Relaxed crystal structures

CrO(OH) (R3m), relaxed in r2SCAN+U+rVV10:
{"group": "R3m", "cell": {"a": 2.978, "c": 13.428}, "sites": [["Cr", "3a", 0, 0, 0], ["O", "3a", 0, 0, 0.4051], ["O", "3a", 0, 0, 0.5892], ["H", "3a", 0, 0, 0.5107]]}

Sr3Cr2O7 (I4/mmm), relaxed in r2SCAN+U+rVV10:
{"group": "I4/mmm", "cell": {"a": 3.84, "c": 19.748}, "sites": [["Cr", "4e", 0, 0, 0.0959], ["Sr", "2b", 0, 0, 0.5], ["Sr", "4e", 0, 0, 0.3181], ["O", "2a", 0, 0, 0], ["O", "8g", 0, 0.5, 0.0949], ["O", "4e", 0, 0, 0.1915]]}

Sr3CrO5 (Pmmm), relaxed in r2SCAN+U+rVV10:
{"group": "Pmmm", "cell": {"a": 3.682, "b": 3.791, "c": 8.878}, "sites": [["Sr", "1a", 0, 0, 0], ["Sr", "2t", 0.5, 0.5, 0.2894], ["Cr", "1c", 0, 0, 0.5], ["O", "1d", 0.5, 0, 0.5], ["O", "1f", 0.5, 0.5, 0], ["O", "1g", 0, 0.5, 0.5], ["O", "2q", 0, 0, 0.2762]]}

SrCrHO2 (P4/mmm), relaxed in r2SCAN+U+rVV10:
{"group": "P4/mmm", "cell": {"a": 3.929, "c": 3.533}, "sites": [["Cr", "1a", 0, 0, 0], ["O", "2f", 0, 0.5, 0], ["H", "1b", 0, 0, 0.5], ["Sr", "1d", 0.5, 0.5, 0.5]]}

Sr7Cr2H2O9 (Immm), relaxed in r2SCAN+U+rVV10:
{"group": "Immm", "cell": {"a": 3.817, "b": 3.573, "c": 41.104}, "sites": [["Cr", "4i", 0, 0, 0.0485], ["O", "2a", 0, 0, 0], ["Sr", "2c", 0.5, 0.5, 0], ["O", "4j", 0.5, 0, 0.0483], ["H", "4j", 0.5, 0, 0.4516], ["O", "4i", 0, 0, 0.097], ["Sr", "4i", 0, 0, 0.4054], ["Sr", "4i", 0, 0, 0.1573], ["O", "4i", 0, 0, 0.3431], ["O", "4i", 0, 0, 0.2191], ["Sr", "4i", 0, 0, 0.281]]}

BaCrO2 (Cmcm), relaxed in r2SCAN+U+rVV10:
{"group": "Cmcm", "cell": {"a": 3.848, "b": 17.296, "c": 4.008}, "sites": [["Ba", "4c", 0, 0.3305, 0.25], ["Cr", "4c", 0, 0.0603, 0.25], ["O", "4c", 0, 0.176, 0.25], ["O", "4c", 0, 0.9455, 0.25]]}

Ba4CrO5 (Cmcm), relaxed in r2SCAN+U+rVV10:
{"group": "Cmcm", "cell": {"a": 3.874, "b": 50.33, "c": 3.962}, "sites": [["Cr", "4c", 0, 0.0208, 0.25], ["O", "4c", 0, 0.9813, 0.25], ["O", "4c", 0, 0.0605, 0.25], ["Ba", "4c", 0, 0.1135, 0.25], ["O", "4c", 0, 0.1682, 0.25], ["Ba", "4c", 0, 0.2227, 0.25], ["O", "4c", 0, 0.2774, 0.25], ["Ba", "4c", 0, 0.332, 0.25], ["O", "4c", 0, 0.3869, 0.25], ["Ba", "4c", 0, 0.4415, 0.25]]}

Ba3CrO5 (I4/mcm), relaxed in r2SCAN+U+rVV10:
{"group": "I4/mcm", "cell": {"a": 7.234, "c": 11.691}, "sites": [["Ba", "4a", 0, 0, 0.25], ["Ba", "8h", 0.6787, 0.1787, 0], ["Cr", "4b", 0, 0.5, 0.25], ["O", "4c", 0, 0, 0], ["O", "16l", 0.1367, 0.6367, 0.1576]]}

Ra4CrO5 (Cmcm), relaxed in r2SCAN+U+rVV10:
{"group": "Cmcm", "cell": {"a": 4.032, "b": 51.719, "c": 4.035}, "sites": [["Cr", "4c", 0, 0.0202, 0.25], ["O", "4c", 0, 0.9819, 0.25], ["O", "4c", 0, 0.0589, 0.25], ["Ra", "4c", 0, 0.1124, 0.25], ["O", "4c", 0, 0.1675, 0.25], ["Ra", "4c", 0, 0.2225, 0.25], ["O", "4c", 0, 0.2777, 0.25], ["Ra", "4c", 0, 0.3326, 0.25], ["O", "4c", 0, 0.3878, 0.25], ["Ra", "4c", 0, 0.4429, 0.25]]}
